Relaxed surfaces of ReIrRu2 (Cmcm)

Miller indices refer to the conventional cell with roughly a = 5.5 Å, b = 9.4 Å, c = 4.3 Å. A slab's termination, or an adsorbate's site, needn't be the most stable one. Unless it was free, the lattice is the bulk crystal's, which may come from another functional.

A (001) slab (6 Ir, 6 Re and 12 Ru atoms), relaxed in r2SCAN:
24
Lattice="5.4423 0 0 -2.7016 4.7244 0 0 0 25.3162" pbc="T T F"
Ru 0.065 1.616 7.315
Ir -1.314 3.92 7.321
Ru 1.37 3.866 7.315
Re 2.673 1.607 7.364
Ru 1.353 0.789 9.405
Ir 4.087 0.786 9.429
Re 0.037 3.136 9.388
Ru 2.728 3.159 9.405
Ru 0.027 1.582 11.572
Re 2.705 1.588 11.567
Ir -1.333 3.93 11.578
Ru 1.381 3.916 11.572
Ru 1.36 0.808 13.744
Ir 4.074 0.794 13.739
Re 0.035 3.137 13.749
Ru 2.714 3.143 13.744
Ru 0.013 1.566 15.911
Re 2.704 1.589 15.928
Ir -1.347 3.938 15.887
Ru 1.388 3.936 15.911
Ir 4.055 0.805 17.995
Ru 1.37 0.858 18.002
Re 0.068 3.118 17.952
Ru 2.676 3.109 18.002

A (110) slab (6 Ir, 6 Re and 12 Ru atoms), relaxed in r2SCAN:
24
Lattice="4.3185 0 0 0 5.4423 0 0 0 27.1134" pbc="T T F"
Ru 3.239 1.37 7.367
Ir 3.239 4.096 7.386
Ru 1.08 2.699 8.027
Re 1.08 0.023 8.067
Ru 3.239 0.026 9.624
Re 3.239 2.692 9.579
Ru 1.08 1.369 10.373
Ir 1.08 4.076 10.403
Ir 3.239 1.363 11.978
Ru 3.239 4.081 12.006
Re 1.08 2.734 12.792
Ru 1.08 5.426 12.77
Ru 3.239 2.718 14.344
Re 3.239 5.41 14.322
Ir 1.08 1.339 15.135
Ru 1.08 4.063 15.107
Ru 3.239 1.332 16.741
Ir 3.239 4.068 16.711
Re 1.08 0.009 17.534
Ru 1.08 2.676 17.49
Re 3.239 2.679 19.046
Ru 3.239 0.002 19.086
Ru 1.08 1.332 19.746
Ir 1.08 4.048 19.728

A (010) slab (6 Ir, 6 Re and 12 Ru atoms), relaxed in r2SCAN:
24
Lattice="4.3185 0 0 0 5.4618 0 0 0 27.0859" pbc="T T F"
Ru 1.08 1.377 7.38
Ru 1.08 4.084 7.38
Ir 3.239 0 8.033
Re 3.239 2.731 8.084
Re 1.08 0 9.596
Ir 1.08 2.731 9.639
Ru 3.239 1.343 10.399
Ru 3.239 4.119 10.399
Ru 1.08 1.352 11.975
Ru 1.08 4.11 11.975
Ir 3.239 2.731 12.745
Re 3.239 0 12.766
Ir 1.08 0 14.341
Re 1.08 2.731 14.32
Ru 3.239 1.379 15.111
Ru 3.239 4.083 15.111
Ru 1.08 1.388 16.687
Ru 1.08 4.074 16.687
Ir 3.239 0 17.447
Re 3.239 2.731 17.49
Re 1.08 0 19.002
Ir 1.08 2.731 19.053
Ru 3.239 1.354 19.706
Ru 3.239 4.108 19.706

A (021) slab (8 Ir, 8 Re and 16 Ru atoms), relaxed in r2SCAN:
32
Lattice="5.4618 0 0 -2.7309 6.3883 0 0 0 26.7104" pbc="T T F"
Ru -1.295 6.282 7.393
Ru 1.295 6.282 7.393
Ir 0 1.932 8.404
Re 2.731 1.862 8.366
Re 0 4.583 8.772
Ir 2.731 4.486 8.852
Ru 1.369 0.152 9.887
Ru 4.093 0.152 9.887
Ru 1.4 2.769 10.466
Ru 4.062 2.769 10.466
Ir 0 4.817 11.474
Re 2.731 4.783 11.504
Ir 0 1.023 12.046
Re 2.731 1.069 12.012
Ru 1.374 3.084 13.096
Ru 4.088 3.084 13.096
Ru -1.374 5.674 13.614
Ru 1.374 5.674 13.614
Re 0 1.301 14.699
Ir 2.731 1.347 14.664
Ir 0 3.941 15.236
Re 2.731 3.975 15.206
Ru -1.4 5.989 16.244
Ru 1.4 5.989 16.244
Ru 1.362 2.218 16.823
Ru 4.1 2.218 16.823
Re 0 4.175 17.939
Ir 2.731 4.272 17.858
Ir 2.731 0.438 18.307
Re 0 0.507 18.344
Ru 1.295 2.476 19.317
Ru 4.167 2.476 19.317
